Relaxed structures from a DFT study of As on N's site in ScAl7N8 (Cm)

They can include metastable forms and reference structures, such as a clean host or a free molecule. Learned potentials proposed many of the starting structures, and made any amorphous part.

A periodic cell (Al56AsN63Sc8, charge +5, atomic moments summing to 0.6 μB), relaxed in r2SCAN:
128
Lattice="-10.0372 -6.3218 -0.0035 10.0372 -6.3218 0.0035 0.0141 -6.3218 10.9645" pbc="T T T"
Al 5.012 -6.372 0.004
N -7.792 -6.318 0.012
Sc -5.004 -3.158 -0.001
N -2.914 -3.196 0.014
Al 0.044 -3.161 0
N 2.02 -3.178 0.018
N -2.892 -9.642 0.064
Al -2.596 -11.308 0.895
As -3.388 -7.203 0.874
N -0.672 -10.865 0.986
Al 2.515 -10.944 1.045
Al -7.686 -7.952 0.975
N -0.419 -8.023 0.969
Al 2.572 -7.875 0.955
Al 7.61 -7.944 0.95
N 4.441 -7.831 0.999
N -5.319 -7.695 0.986
N -5.663 -4.768 1.049
Al 2.587 -4.777 0.951
N 4.472 -4.847 0.974
N -0.554 -4.654 1.003
N -0.499 -1.625 0.964
Al -2.369 -4.51 1.148
Al -1.708 -9.153 1.522
N -3.082 -11.081 2.731
N -3.087 -7.85 2.659
Al 5.027 -4.786 2.745
Al 0.001 -11.056 2.757
Al 5.044 -11.054 2.792
N 1.883 -11.012 2.798
Al -10.005 -7.907 2.769
N -8.062 -7.908 2.778
N 1.989 -7.909 2.78
Al 5.066 -7.891 2.752
N 6.991 -7.893 2.755
Al 0.14 -7.819 2.76
N -3.078 -4.733 2.83
Al 0.09 -4.703 2.775
N 1.983 -4.725 2.76
Al -5.088 -7.871 2.864
N -0.813 -9.407 3.357
N -0.612 -3.149 3.545
N -5.665 -6.294 3.566
N 4.423 -6.329 3.553
Al -2.438 -12.667 3.68
N -0.525 -12.624 3.662
Al 2.489 -12.611 3.684
Al -7.452 -9.499 3.684
N -5.51 -9.49 3.667
Al 2.61 -9.459 3.697
N 4.509 -9.473 3.69
Al 7.541 -9.448 3.707
Al -2.381 -6.268 3.71
N -0.491 -6.298 3.665
Al 2.551 -6.315 3.665
Al -2.671 -9.56 3.771
Sc -0.041 -9.471 5.388
Sc 0.008 -15.802 5.496
N -2.95 -12.647 5.495
Al 0.037 -12.631 5.524
N 1.975 -12.633 5.51
Sc 5.015 -12.624 5.517
N -7.957 -9.475 5.483
N -3.076 -9.473 5.542
N 2.022 -9.486 5.478
Al 5.057 -9.484 5.536
N 7.01 -9.496 5.523
N -2.945 -6.34 5.481
Al 0.066 -6.324 5.526
N 2.005 -6.325 5.503
Sc 5.003 -6.336 5.499
Al -5.036 -9.481 5.56
Al -2.464 -14.246 6.399
Al 2.558 -14.221 6.431
Al -2.47 -11.066 6.405
Al 7.582 -11.089 6.443
Al -7.483 -11.048 6.413
Al 2.547 -11.04 6.435
Al -2.455 -7.881 6.445
Al 2.547 -7.934 6.415
N -0.59 -14.116 6.475
N -0.588 -11.114 6.45
N -5.606 -10.981 6.478
N 4.432 -10.959 6.491
N -5.602 -7.98 6.478
N 4.431 -8.005 6.49
N -0.569 -7.839 6.45
N -0.577 -4.847 6.462
Al 0.077 -14.219 8.206
N 1.96 -14.212 8.242
N -8.106 -11.064 8.221
N -3.08 -11.06 8.233
Al 0.071 -11.051 8.206
N 1.955 -11.08 8.247
Al 5.069 -11.059 8.238
Al -4.994 -11.045 8.225
Al -4.966 -7.922 8.228
N -3.053 -7.947 8.238
Al 0.03 -7.914 8.219
N 1.931 -7.92 8.227
Al 5.039 -7.937 8.238
Al 0.032 -4.765 8.204
N -3.082 -14.278 8.255
N 6.985 -11.069 8.259
Al -2.382 -12.668 8.744
Al -7.513 -12.654 8.99
N -0.601 -12.639 9.023
N -5.605 -9.489 9.032
N -0.495 -15.805 9.112
Al 2.563 -15.802 9.088
N 4.514 -12.654 9.14
Al 7.548 -12.682 9.104
N -5.585 -12.642 9.111
Al 2.609 -12.647 9.125
Al -2.41 -9.498 9.141
N -0.505 -9.498 9.15
Al 2.54 -9.498 9.107
N 4.422 -9.492 9.061
N -0.583 -6.333 9.06
Al -2.395 -15.844 9.161
Al 0.189 -15.779 10.852
N 6.987 -12.786 10.935
Al -5.809 -12.541 10.938
Sc 0.063 -18.891 10.958
N 2.047 -15.803 10.951
Sc 0.047 -12.642 10.951
N 2.099 -12.642 10.961
Sc 5.074 -9.52 10.955

A periodic cell (Al28AsN31Sc4, charge +6), relaxed in HSE06:
64
Lattice="-5.0116 6.3218 5.4805 5.0116 6.3218 -5.4805 -5.0257 6.3218 -5.484" pbc="T T T"
Al 0.043 11.005 -8.191
Al -2.487 9.437 -7.385
N -0.624 9.439 -7.449
Al -2.421 12.589 -7.321
N -0.528 12.58 -7.297
Al -2.677 15.849 -7.208
Al -4.805 9.54 -5.663
N -2.805 6.326 -5.475
N -2.906 9.511 -5.53
Sc -0.142 9.485 -5.52
N -2.996 12.629 -5.519
Sc -4.986 18.907 -5.526
Al -5.029 15.74 -5.446
N -3.111 15.774 -5.436
N 2.114 9.267 -5.333
As 1.694 7.5 -4.7
Al -2.433 11.091 -4.6
Al -2.497 14.192 -4.582
N -0.132 7.663 -4.539
N -5.09 8.028 -4.483
Al -3.033 7.956 -4.507
N -5.746 10.777 -4.506
N -0.562 11.147 -4.502
N -5.641 14.252 -4.523
N -5.576 17.29 -4.506
Al -6.484 9.09 -3.879
N 2.03 7.89 -2.874
Al 0.021 4.735 -2.787
N -3.101 11.006 -2.781
Al -5.016 14.202 -2.762
N 1.932 4.737 -2.749
N -2.959 7.884 -2.659
Al -0.048 7.851 -2.652
Al -4.996 11.043 -2.736
Al 0.008 11.048 -2.749
N -3.103 14.21 -2.736
N -3.083 4.658 -2.639
Al -4.823 7.77 -2.578
Al -2.419 12.613 -2.204
N -5.771 9.388 -2.091
Al -7.527 12.649 -1.967
N -0.513 3.139 -1.866
N -0.577 6.271 -1.913
N -5.613 12.594 -1.875
N -0.626 12.628 -1.935
Al -2.405 3.08 -1.814
Al -2.452 6.256 -1.832
Al -2.39 9.482 -1.826
N -0.485 9.466 -1.83
Sc -5.066 9.478 -0.072
Sc -0.041 6.24 0.033
Al -5.019 6.326 0.019
N -3.073 6.323 -0.029
N -2.982 9.479 -0.041
Al -5.839 12.571 -0.017
Al -2.638 4.831 0.914
N -5.629 7.829 0.937
Al -2.492 7.883 0.896
Al -7.561 10.946 1.05
N -5.691 11.063 0.976
Al -2.35 10.75 1.09
N -3.107 4.717 2.73
Al -4.994 7.891 2.683
N -3.105 7.885 2.701

A periodic cell (Al28AsN31Sc4, charge +5, net moment 1 μB), relaxed in HSE06:
64
Lattice="-5.0116 6.3218 5.4805 5.0116 6.3218 -5.4805 -5.0257 6.3218 -5.484" pbc="T T T"
Al 0.042 11.012 -8.176
N -0.63 9.439 -7.432
Al -2.502 9.452 -7.358
N -0.523 12.581 -7.285
Al -2.425 12.651 -7.313
Al -2.653 15.863 -7.162
Al -4.864 9.527 -5.628
N -2.809 6.34 -5.474
N -2.945 9.514 -5.51
Sc -0.113 9.454 -5.504
N -3 12.622 -5.5
Al -5.027 15.734 -5.459
N 2.121 9.246 -5.412
N -3.115 15.8 -5.399
As 1.733 7.377 -5.102
N -0.028 7.602 -4.583
Al -2.436 11.094 -4.58
Al -2.494 14.194 -4.592
N -5.121 8.005 -4.469
Al -3.07 7.96 -4.497
N -5.774 10.754 -4.497
N -0.557 11.129 -4.505
N -5.643 14.249 -4.528
N -5.568 17.281 -4.498
Al 0.035 4.756 -2.786
Al -5.012 11.016 -2.751
N -3.108 11.018 -2.77
Al -5.016 14.209 -2.77
N -3.103 14.245 -2.784
N 1.942 4.753 -2.733
N -2.979 7.894 -2.654
Al 0.135 7.852 -2.685
N 2.061 7.971 -2.693
Al -0.008 11.05 -2.742
N -3.081 4.694 -2.638
Al -4.834 7.785 -2.559
N -5.747 9.398 -2.066
Al -2.493 12.647 -2.123
Al -7.536 12.657 -1.975
Al -2.403 3.107 -1.852
N -0.51 3.152 -1.87
N -0.554 6.304 -1.926
N -5.632 12.59 -1.903
N -0.661 12.637 -1.932
Al -2.429 6.286 -1.833
Al -2.381 9.483 -1.832
N -0.485 9.453 -1.847
Sc -5.049 9.483 -0.065
Sc -0.043 6.228 0.031
Al -5.011 6.313 0.023
N -3.059 6.314 -0.021
N -2.966 9.484 -0.032
Al -5.842 12.564 -0.037
Sc 0.03 12.573 -0.046
Al -2.617 4.814 0.929
N -5.619 7.824 0.93
Al -2.491 7.882 0.903
N -5.694 11.066 0.977
Al -2.338 10.75 1.113
Al -7.562 10.963 1.059
Al -1.606 2.614 1.636
N -3.121 4.73 2.744
Al -5.01 7.891 2.686
N -3.115 7.9 2.707

A periodic cell (Al28AsN31Sc4, charge +4), relaxed in HSE06:
64
Lattice="-5.0116 6.3218 5.4805 5.0116 6.3218 -5.4805 -5.0257 6.3218 -5.484" pbc="T T T"
Al 0.044 11.019 -8.162
N -0.625 9.443 -7.408
Al -2.505 9.455 -7.332
N -0.514 12.597 -7.283
Al -2.421 12.652 -7.281
Al -2.609 15.891 -7.164
Al -4.916 9.547 -5.587
N -2.821 6.352 -5.471
Sc -0.038 9.422 -5.491
N -2.982 9.511 -5.501
Sc -5.04 12.597 -5.466
N -2.974 12.619 -5.479
Al -5.017 15.75 -5.468
N 2.156 9.21 -5.444
N -3.107 15.828 -5.402
As 1.747 7.213 -5.303
N 0.037 7.558 -4.595
Al -2.439 11.078 -4.573
Al -2.477 14.214 -4.616
Al -3.093 7.967 -4.491
N -5.712 10.856 -4.531
N -0.558 11.104 -4.515
N -5.651 14.28 -4.527
N -5.556 17.285 -4.486
N -5.135 8.003 -4.45
Al 3.202 8.578 -3.897
Al 0.035 4.762 -2.778
Al -5.028 11.008 -2.78
N -3.115 11.022 -2.772
Al -5.015 14.22 -2.776
N -3.103 14.278 -2.846
N 1.946 4.753 -2.709
Al 0.163 7.845 -2.692
Al -0.014 11.056 -2.749
N -3.081 4.707 -2.633
N -2.982 7.903 -2.645
Al -4.835 7.827 -2.539
N 2.034 7.978 -2.54
Al -2.547 12.674 -2.123
N -5.732 9.414 -2.044
Al -7.546 12.666 -1.982
Al -2.4 3.108 -1.871
N -0.511 3.157 -1.866
N -0.564 6.31 -1.934
N -0.496 9.458 -1.854
N -5.655 12.594 -1.921
N -0.686 12.644 -1.94
Al -2.431 6.293 -1.819
Al -2.384 9.503 -1.83
Sc -5.037 9.501 -0.057
Al -4.998 6.298 0.031
N -3.049 6.298 0
N -2.956 9.511 -0.02
Al -5.847 12.572 -0.049
Sc 0.006 12.579 -0.049
Al -2.534 4.787 0.949
N -5.598 7.826 0.924
Al -2.493 7.892 0.908
N -5.701 11.076 0.982
Al -2.335 10.795 1.126
Al -7.57 10.979 1.064
N -3.129 4.745 2.743
Al -5.016 7.896 2.691
N -3.12 7.912 2.711

A periodic cell (Al28AsN31Sc4, charge +3, net moment 1 μB), relaxed in HSE06:
64
Lattice="-5.0116 6.3218 5.4805 5.0116 6.3218 -5.4805 -5.0257 6.3218 -5.484" pbc="T T T"
Al 0.038 11.037 -8.148
N -0.623 9.463 -7.373
Al -2.505 9.452 -7.294
Al -2.403 12.646 -7.273
N -0.513 12.625 -7.281
N -2.859 6.362 -5.465
Sc 0.084 9.41 -5.474
N -3.034 9.507 -5.492
N -2.949 12.636 -5.474
Sc -5.011 12.659 -5.486
Al -5.009 15.757 -5.491
N 2.165 9.527 -5.444
N -3.104 15.811 -5.446
As 1.686 6.602 -5.305
N 0.14 7.479 -4.642
Al -2.437 11.061 -4.591
Al -2.471 14.229 -4.593
N -5.246 8.035 -4.457
Al -3.155 7.976 -4.488
N -5.612 10.994 -4.504
N -0.559 11.087 -4.53
N -5.625 14.311 -4.502
N -5.547 17.283 -4.482
Al 2.915 8.301 -4.245
Al 0.011 4.766 -2.757
N -3.082 11.012 -2.794
Al 0.022 11.038 -2.772
N -3.099 14.271 -2.777
N 1.938 4.739 -2.681
Al 0.202 7.835 -2.722
N -3.054 7.916 -2.659
Al -5 11.05 -2.748
Al -5.02 14.237 -2.748
N -3.098 4.724 -2.645
Al -4.949 7.915 -2.556
N 2.089 7.963 -2.597
Al -2.489 12.636 -2.168
N -0.581 6.338 -1.958
Al -7.563 12.672 -1.985
N -0.492 9.435 -1.89
N -5.637 9.513 -1.901
N -5.679 12.633 -1.906
N -0.647 12.627 -1.949
Al -2.416 3.154 -1.811
N -0.522 3.167 -1.844
Al -2.466 6.322 -1.826
Al -2.394 9.487 -1.842
Al -7.518 9.565 -1.745
Al 0.049 3.281 -0.054
Al -4.98 6.302 0.04
N -3.034 6.337 0.007
Sc -4.987 9.513 0.021
N -2.909 9.474 -0.015
Al -5.89 12.557 -0.044
Sc -0.023 12.592 -0.039
Al -2.459 4.806 0.938
Al -2.467 7.889 0.917
N -5.604 7.817 0.957
N -5.754 11.075 1.016
Al -2.335 10.765 1.14
Al -7.609 10.963 1.055
N -3.103 4.754 2.741
Al -5.012 7.911 2.714
N -3.117 7.929 2.719

A periodic cell (Al28AsN31Sc4, charge +2, net moment 2 μB), relaxed in HSE06:
64
Lattice="-5.0116 6.3218 5.4805 5.0116 6.3218 -5.4805 -5.0257 6.3218 -5.484" pbc="T T T"
Al 0.058 11.045 -8.152
N -0.631 9.467 -7.405
Al -2.515 9.431 -7.272
Al -2.433 12.642 -7.3
N -0.527 12.642 -7.305
Sc 0.02 9.442 -5.481
Al -4.982 9.508 -5.483
N -3.063 9.467 -5.473
N 2.096 9.484 -5.471
Sc -5.006 12.642 -5.482
N -2.943 12.642 -5.49
Al -4.982 15.776 -5.483
N -3.063 15.817 -5.473
Al -2.458 11.045 -4.618
Al -2.458 14.239 -4.618
N -0.67 7.843 -4.46
N -5.494 7.996 -4.473
Al -2.557 7.966 -4.465
N -5.616 10.972 -4.515
N -0.579 11.128 -4.53
N -5.616 14.312 -4.515
N -5.494 17.288 -4.473
Al 2.732 8.215 -4.289
Al -5 11.043 -2.76
N -3.079 11.011 -2.825
Al 0.032 11.045 -2.772
Al -5 14.241 -2.76
N -3.079 14.273 -2.825
N -3.073 4.719 -2.667
Al 0.03 4.759 -2.725
Al -4.954 7.917 -2.671
N -3.073 7.921 -2.667
Al 0.03 7.881 -2.725
N 1.949 4.705 -2.644
N 1.949 7.935 -2.644
Al -2.412 12.642 -2.241
Al -7.543 12.642 -1.953
N -0.572 12.642 -1.967
N -0.599 6.32 -1.926
N -5.642 9.495 -1.924
N -5.642 12.642 -1.896
Al -2.416 3.136 -1.829
N -0.518 3.152 -1.83
Al -2.482 6.32 -1.825
Al -7.526 9.531 -1.792
Al -2.415 9.504 -1.829
N -0.518 9.488 -1.83
Al -4.992 6.32 0.019
N -3.042 6.32 0.006
Sc -4.992 9.52 0
N -2.916 9.478 0.009
Sc -9.995 12.642 -0.02
N -7.848 12.642 -0.012
Al -5.778 12.642 -0.005
As -3.181 12.642 -0.023
Al -2.46 4.768 0.922
Al -2.46 7.872 0.922
N -5.59 7.834 0.951
Al -7.569 10.996 1.016
N -5.682 11.119 1.021
Al -2.279 10.747 1.191
N -3.088 4.735 2.721
Al -4.979 7.917 2.708
N -3.088 7.905 2.721

A periodic cell (Al28AsN31Sc4, charge +1, net moment 1 μB), relaxed in HSE06:
64
Lattice="-5.0116 6.3218 5.4805 5.0116 6.3218 -5.4805 -5.0257 6.3218 -5.484" pbc="T T T"
Al 0.043 11.036 -8.162
N -0.623 9.459 -7.394
Al -2.51 9.435 -7.281
Al -2.437 12.642 -7.325
N -0.53 12.642 -7.312
Al -0.708 6.32 -5.468
As 1.898 6.32 -5.469
Sc 0.038 9.44 -5.475
Al -4.986 9.513 -5.475
N -3.064 9.47 -5.478
N 2.1 9.559 -5.471
Sc -4.993 12.642 -5.489
N -2.934 12.642 -5.503
Al -4.986 15.771 -5.475
N -3.064 15.814 -5.478
Al -2.454 11.046 -4.617
Al -2.454 14.238 -4.618
N -0.686 7.851 -4.452
N -5.504 8.015 -4.472
Al -2.563 7.961 -4.471
N -5.602 10.989 -4.506
N -0.576 11.128 -4.531
N -5.602 14.295 -4.506
N -5.504 17.269 -4.472
Al 2.682 8.192 -4.362
Al -4.989 11.048 -2.751
N -3.073 11.009 -2.829
Al 0.033 11.049 -2.769
Al -4.989 14.236 -2.751
N -3.073 14.275 -2.829
N -3.084 4.722 -2.674
N 1.949 4.693 -2.654
Al 0.031 4.755 -2.728
Al -4.969 7.926 -2.681
N -3.084 7.918 -2.674
Al 0.031 7.885 -2.728
N 1.949 7.947 -2.654
Al -2.425 12.642 -2.198
N -0.568 12.642 -1.97
N -0.603 6.32 -1.93
N -5.635 9.503 -1.914
Al -7.54 12.642 -1.927
N -5.635 12.642 -1.881
Al -2.423 3.146 -1.819
N -0.521 3.152 -1.827
Al -2.492 6.32 -1.826
Al -7.522 9.528 -1.8
Al -2.423 9.494 -1.819
N -0.521 9.489 -1.827
Al -4.988 6.32 0.016
N -3.042 6.32 0.007
N -2.912 9.403 0.01
Sc -4.974 9.522 0.005
Sc -10.03 12.642 -0.006
N -7.867 12.642 -0.006
Al -2.452 4.783 0.925
N -5.587 7.835 0.949
Al -2.452 7.858 0.925
Al -7.575 11.001 1.01
N -5.698 11.111 1.028
Al -2.329 10.77 1.119
N -3.085 4.743 2.729
Al -4.978 7.913 2.711
N -3.085 7.897 2.729

A periodic cell (Al28AsN31Sc4), relaxed in HSE06:
64
Lattice="-5.0116 6.3218 5.4805 5.0116 6.3218 -5.4805 -5.0257 6.3218 -5.484" pbc="T T T"
Al 0.05 11.026 -8.157
N -0.619 9.451 -7.385
Al -2.507 9.436 -7.282
Al -2.441 12.642 -7.335
N -0.533 12.642 -7.318
As 1.925 6.32 -5.474
Sc 0.035 9.416 -5.466
Al -4.976 9.519 -5.471
N -3.064 9.475 -5.483
N 2.103 9.562 -5.47
Sc -4.981 12.642 -5.493
N -2.922 12.642 -5.506
Al -4.976 15.765 -5.471
N -3.064 15.809 -5.483
Al -0.453 6.32 -5.447
Al -2.448 11.04 -4.614
Al -2.448 14.244 -4.614
Al -2.597 7.915 -4.498
N -5.596 11 -4.506
N -0.569 11.119 -4.546
N -5.596 14.284 -4.506
N -0.737 7.853 -4.445
N -5.492 8.053 -4.45
Al 2.693 8.18 -4.373
N -5.492 17.23 -4.45
N -3.071 11.017 -2.827
Al 0.054 11.049 -2.782
N -3.071 14.267 -2.827
N -3.085 4.724 -2.668
N 1.943 4.692 -2.66
Al 0.016 4.753 -2.739
Al -4.961 7.936 -2.676
N -3.085 7.916 -2.668
Al 0.016 7.887 -2.739
N 1.943 7.948 -2.66
Al -4.994 11.064 -2.742
Al -4.994 14.22 -2.743
Al -2.387 12.642 -2.172
N -0.528 12.642 -2.032
N -0.602 6.32 -1.927
N -5.63 9.511 -1.905
Al -7.56 12.642 -1.866
N -5.664 12.642 -1.872
Al -2.425 3.145 -1.823
N -0.521 3.147 -1.827
Al -2.493 6.32 -1.827
Al -7.519 9.526 -1.801
Al -2.425 9.495 -1.823
N -0.521 9.493 -1.827
Al -4.989 6.32 0.01
N -3.043 6.32 0.009
N -2.909 9.401 0.011
Sc -4.976 9.546 0.014
N -8.019 12.642 -0.003
Sc -0.153 12.642 -0.007
Al -2.447 4.783 0.931
N -5.58 7.843 0.935
Al -2.447 7.857 0.931
Al -7.609 11.047 0.983
N -5.749 11.109 1.035
Al -2.318 10.782 1.107
N -3.072 4.738 2.729
Al -4.958 7.913 2.698
N -3.072 7.902 2.729

A periodic cell (Al28AsN31Sc4, charge -1, net moment 1 μB), relaxed in HSE06:
64
Lattice="-5.0116 6.3218 5.4805 5.0116 6.3218 -5.4805 -5.0257 6.3218 -5.484" pbc="T T T"
Al 0.057 11.018 -8.139
N -0.619 9.441 -7.368
Al -2.505 9.438 -7.287
Al -2.435 12.642 -7.34
N -0.53 12.642 -7.309
Sc 0.052 9.373 -5.459
Al -4.975 9.512 -5.458
N -3.066 9.478 -5.489
N 2.12 9.56 -5.47
Sc -4.963 12.642 -5.486
N -2.904 12.642 -5.506
Al -4.975 15.772 -5.458
N -3.066 15.806 -5.489
Al -0.498 6.32 -5.44
Al -2.433 11.031 -4.622
N -0.555 11.101 -4.566
Al -2.433 14.253 -4.621
Al -2.638 7.901 -4.503
N -5.589 11.011 -4.503
N -5.589 14.273 -4.503
N -0.773 7.85 -4.421
N -5.473 8.089 -4.402
Al 2.719 8.17 -4.39
N -5.473 17.195 -4.402
N -3.069 11.015 -2.84
Al 0.061 11.042 -2.798
N -3.069 14.269 -2.84
N 1.942 4.698 -2.669
Al 0.012 4.754 -2.735
Al -4.954 7.944 -2.658
Al 0.012 7.886 -2.735
N 1.942 7.943 -2.669
Al -4.991 11.066 -2.734
Al -4.991 14.218 -2.734
N -3.08 4.722 -2.649
N -3.08 7.918 -2.649
Al -2.377 12.642 -2.182
N -0.528 12.642 -2.113
N -0.598 6.32 -1.915
N -5.631 9.522 -1.887
Al -7.577 12.642 -1.857
N -5.675 12.642 -1.875
Al -2.415 3.134 -1.818
N -0.512 3.145 -1.826
Al -2.489 6.32 -1.82
Al -7.516 9.524 -1.806
Al -2.415 9.506 -1.818
N -0.512 9.495 -1.826
Sc -0.303 12.642 -0.056
Al -4.986 6.32 0.013
N -3.039 6.32 0.015
N -2.891 9.402 0.01
Sc -4.96 9.589 0.021
N -8.008 12.642 -0.015
As -3.125 12.642 -0.01
Al -2.438 4.78 0.93
N -5.567 7.862 0.914
Al -2.438 7.861 0.93
Al -7.65 11.061 0.977
Al -2.292 10.793 1.09
N -5.785 11.112 1.059
N -3.067 4.733 2.72
Al -4.95 7.92 2.682
N -3.067 7.907 2.72

A periodic cell (Al28AsN31Sc4, charge +1, net moment 1 μB), relaxed in HSE06:
64
Lattice="-5.0116 6.3218 5.4805 5.0116 6.3218 -5.4805 -5.0257 6.3218 -5.484" pbc="T T T"
Al 0.06 11.034 -8.147
N -0.625 9.457 -7.396
Al -2.509 9.433 -7.277
Al -2.435 12.641 -7.309
N -0.53 12.641 -7.31
Al -0.586 6.318 -5.464
Sc 0.017 9.419 -5.473
Al -4.973 9.513 -5.479
N -3.063 9.476 -5.479
N 2.1 9.484 -5.471
Sc -4.997 12.641 -5.485
N -2.936 12.641 -5.497
Al -4.974 15.769 -5.479
N -3.065 15.806 -5.479
Al -2.451 11.045 -4.615
Al -2.452 14.238 -4.615
Al -2.588 7.932 -4.486
N -5.477 8.027 -4.456
N -5.608 10.981 -4.515
N -0.57 11.119 -4.546
N -5.609 14.301 -4.515
N -5.479 17.256 -4.456
N -0.727 7.856 -4.445
Al 2.74 8.192 -4.305
N -3.075 11.016 -2.824
Al 0.051 11.045 -2.786
Al -5.003 11.058 -2.752
Al -5.003 14.224 -2.752
N -3.075 14.266 -2.824
N -3.079 4.719 -2.659
N 1.943 4.704 -2.651
Al 0.014 4.754 -2.735
Al -4.95 7.927 -2.667
N -3.078 7.92 -2.66
Al 0.015 7.884 -2.735
N 1.943 7.934 -2.652
Al -2.371 12.642 -2.215
N -0.524 12.641 -2.021
N -0.598 6.319 -1.924
N -5.636 9.503 -1.915
Al -7.559 12.641 -1.906
N -5.671 12.641 -1.897
Al -2.416 3.135 -1.833
N -0.516 3.146 -1.828
Al -2.484 6.319 -1.828
Al -7.521 9.527 -1.796
Al -2.416 9.504 -1.833
N -0.516 9.493 -1.829
Al -4.991 6.32 0.014
N -3.039 6.319 0.008
Sc -4.995 9.541 0.007
N -2.912 9.476 0.01
N -7.95 12.641 -0.011
As -3.179 12.64 -0.035
Sc -0.074 12.642 -0.021
Al -2.453 4.764 0.929
N -5.582 7.841 0.935
Al -2.453 7.874 0.928
Al -7.601 11.027 0.995
N -5.74 11.102 1.036
Al -2.273 10.769 1.177
N -3.078 4.727 2.72
Al -4.961 7.915 2.695
N -3.078 7.911 2.719

A periodic cell (Al28AsN31Sc4, charge -2, net moment 2 μB), relaxed in HSE06:
64
Lattice="-5.0116 6.3218 5.4805 5.0116 6.3218 -5.4805 -5.0257 6.3218 -5.484" pbc="T T T"
Al 0.078 10.999 -8.115
Al -2.468 9.434 -7.271
N -0.587 9.43 -7.341
Al -2.398 12.624 -7.311
N -0.5 12.626 -7.297
As 1.889 6.357 -5.483
Al -5.001 9.515 -5.47
N -3.09 9.477 -5.492
N 2.219 9.605 -5.527
N -2.901 12.633 -5.489
Sc -4.953 12.664 -5.516
N -3.055 15.803 -5.478
Al -0.49 6.317 -5.448
Sc 0.117 9.343 -5.354
Al -4.968 15.776 -5.444
Al -2.435 11.02 -4.617
N -0.569 11.116 -4.578
Al -2.421 14.242 -4.62
Al -2.685 7.883 -4.516
N -5.554 11.035 -4.508
N -5.569 14.275 -4.489
N -0.863 7.794 -4.445
N -5.492 8.089 -4.408
Al 2.678 8.227 -4.355
N -5.462 17.2 -4.381
Al 0.082 7.965 -2.829
N -3.06 11.012 -2.826
Al 0.096 10.974 -2.83
N -3.046 14.262 -2.838
N -3.057 4.734 -2.664
N 1.967 4.695 -2.661
Al 0.035 4.773 -2.75
Al -4.969 7.938 -2.661
Al -4.978 11.074 -2.737
Al -4.974 14.222 -2.715
N -3.098 7.926 -2.645
N 2.027 7.91 -2.594
Al -2.346 12.629 -2.176
N -0.496 12.617 -2.128
N -0.563 6.353 -1.951
N -0.482 3.149 -1.859
N -5.609 9.531 -1.886
Al -7.575 12.639 -1.854
N -5.669 12.64 -1.874
Al -2.382 3.149 -1.846
Al -2.456 6.337 -1.84
Al -7.491 9.522 -1.793
Al -2.404 9.503 -1.806
N -0.516 9.49 -1.779
Sc -0.322 12.629 -0.06
Al -4.963 6.311 0.015
N -3.01 6.337 0.012
N -2.889 9.414 0.027
Sc -4.951 9.578 0.022
N -8.062 12.617 -0.03
Al -2.405 4.792 0.922
N -5.553 7.853 0.911
Al -2.417 7.872 0.939
Al -7.644 11.065 0.97
N -5.774 11.104 1.043
Al -2.281 10.811 1.093
N -3.025 4.735 2.721
Al -4.93 7.906 2.679
N -3.048 7.908 2.724

A periodic cell (Al28AsN31Sc4, charge -4), relaxed in HSE06:
64
Lattice="-5.0116 6.3218 5.4805 5.0116 6.3218 -5.4805 -5.0257 6.3218 -5.484" pbc="T T T"
Al 0 10.999 -8.127
N -0.552 9.391 -7.343
N -0.422 12.642 -7.251
Al -2.43 9.427 -7.195
Al -2.29 12.642 -7.161
N 2.274 9.653 -5.577
Sc 4.667 6.321 -5.466
N -3.152 9.473 -5.454
N -3.152 15.812 -5.454
As 1.889 6.321 -5.439
N -2.887 12.642 -5.38
Sc 0.183 9.331 -5.339
N -0.939 7.804 -4.553
Al -2.728 7.877 -4.552
Al -2.429 11.008 -4.602
N -0.54 11.108 -4.569
Al -2.429 14.277 -4.602
N -5.531 11.061 -4.512
N -5.532 14.224 -4.512
N -5.606 8.07 -4.408
N -5.606 17.215 -4.408
Al 2.475 8.282 -4.245
Al 0.192 4.666 -2.957
Al 0.193 7.976 -2.957
N -3.037 11.011 -2.814
Al 0.113 10.985 -2.817
N -3.037 14.274 -2.814
N -3.128 4.742 -2.711
N -3.128 7.899 -2.711
Al -4.963 11.078 -2.737
Al -4.963 14.206 -2.737
Al -5.012 7.963 -2.647
N 2.162 4.753 -2.402
N 2.162 7.888 -2.402
Al -2.351 12.642 -2.172
N -0.515 6.321 -2.081
N -0.494 12.642 -2.078
Al -2.38 3.202 -1.884
Al -2.421 6.321 -1.916
Al -2.38 9.439 -1.884
N -5.564 9.572 -1.863
Al -7.586 12.642 -1.854
N -5.677 12.642 -1.897
N -0.498 3.152 -1.848
N -0.498 9.489 -1.848
Al -7.441 9.537 -1.715
Sc 0.103 6.321 -0.141
N -2.738 9.31 -0.096
N -8.24 12.642 -0.063
Al -0.057 3.193 0.009
Al -4.912 6.32 0.034
N -2.968 6.321 -0.008
Al -0.057 9.448 0.009
Al -5.513 12.642 -0.003
Sc -4.829 9.632 0.141
Al -2.375 4.798 0.917
Al -2.375 7.843 0.917
N -5.552 7.855 0.912
Al -7.74 11.086 0.929
N -5.951 11.159 0.927
Al -2.537 10.681 1.235
N -3.008 4.736 2.73
N -3.008 7.905 2.73
Al -4.898 7.977 2.664
